Computed properties of Fr2Na3ICl4 (Cm)

This crystal was derived from Fr2Na3I5 (C2/m; itself a constructed crystal) by replacing 80% of the I by Cl in an ordered pattern.

How was it computed?
PBEsol: plane-wave DFT, gave the structure
HSE06: hybrid DFT, relaxed for itself
PET-MAD-S 1.6: machine-learned potential, relaxed for itself

Computing times, on virtual CPUs of a shared AMD EPYC server
Method | k-points | One run
PBEsol | 6×6×6 | 3.8 min on 1 CPU
r2SCAN | 6×6×6 | 2.3 min on 1 CPU
HSE06 | 4×4×4 | 1.8 min on 4 CPUs
PET-MAD-S 1.6 | n/a | under 1 s on 1 CPU
One run is the wall time to compute the 10-atom cell from scratch, at fixed geometry with those k-points, plus any analysis of its bands, orbitals and charges, which differs between methods. Semilocal runs correct the energies, forces and stresses of HSE06 for a coarse k-mesh, and a single run's time leaves them out.

Spin-orbit coupling is left out of the properties listed below, though the crystal holds I. The formation energy's elemental references include the I2 molecule. The HSE06 k-mesh is coarse, which can put its gap about 0.05 eV off. A review of the runs doubts the band gap from r2SCAN and HSE06, as this method may have relaxed the cell to another structure than the given one.

Where are the atoms?
The crystal is monoclinic (Cm). Its primitive cell in POSCAR format:
Fr2Na3ICl4
1.0
0 -4.5918 0
-7.8365 2.2959 0.025
-1.4968 2.2959 -9.0885
Na Cl I Fr
3 4 1 2
Direct
0.9913 0.0007 0.9819
0.6047 0.824 0.3853
0.3915 0.143 0.6399
0.4984 0.492 0.5048
0.8141 0.9387 0.6894
0.5757 0.2428 0.9087
0.4256 0.767 0.0843
0.1887 0.0638 0.3137
0.8362 0.4494 0.223
0.1738 0.5786 0.769

What does the calculation predict?
Band gap (eV): PBEsol gives 3.77, HSE06 gives 5.01
Formation energy (eV/atom): PBEsol gives −1.764, HSE06 gives −1.843, PET-MAD-S 1.6 gives −1.987
Volume per atom (Å³): PBEsol gives 32.72, HSE06 gives 35.08, PET-MAD-S 1.6 gives 33.79
Bulk modulus (GPa): PET-MAD-S 1.6 gives 17

In PBEsol the gap is direct; the valence edge is mainly I p.

What is known of its stability?
At 0 K, PBEsol finds no imaginary vibration at the zone centre. Its PBEsol energy of mixing from Fr2Na3I5 and Fr2Na3Cl5 in the C2/m structure is +18 meV/atom.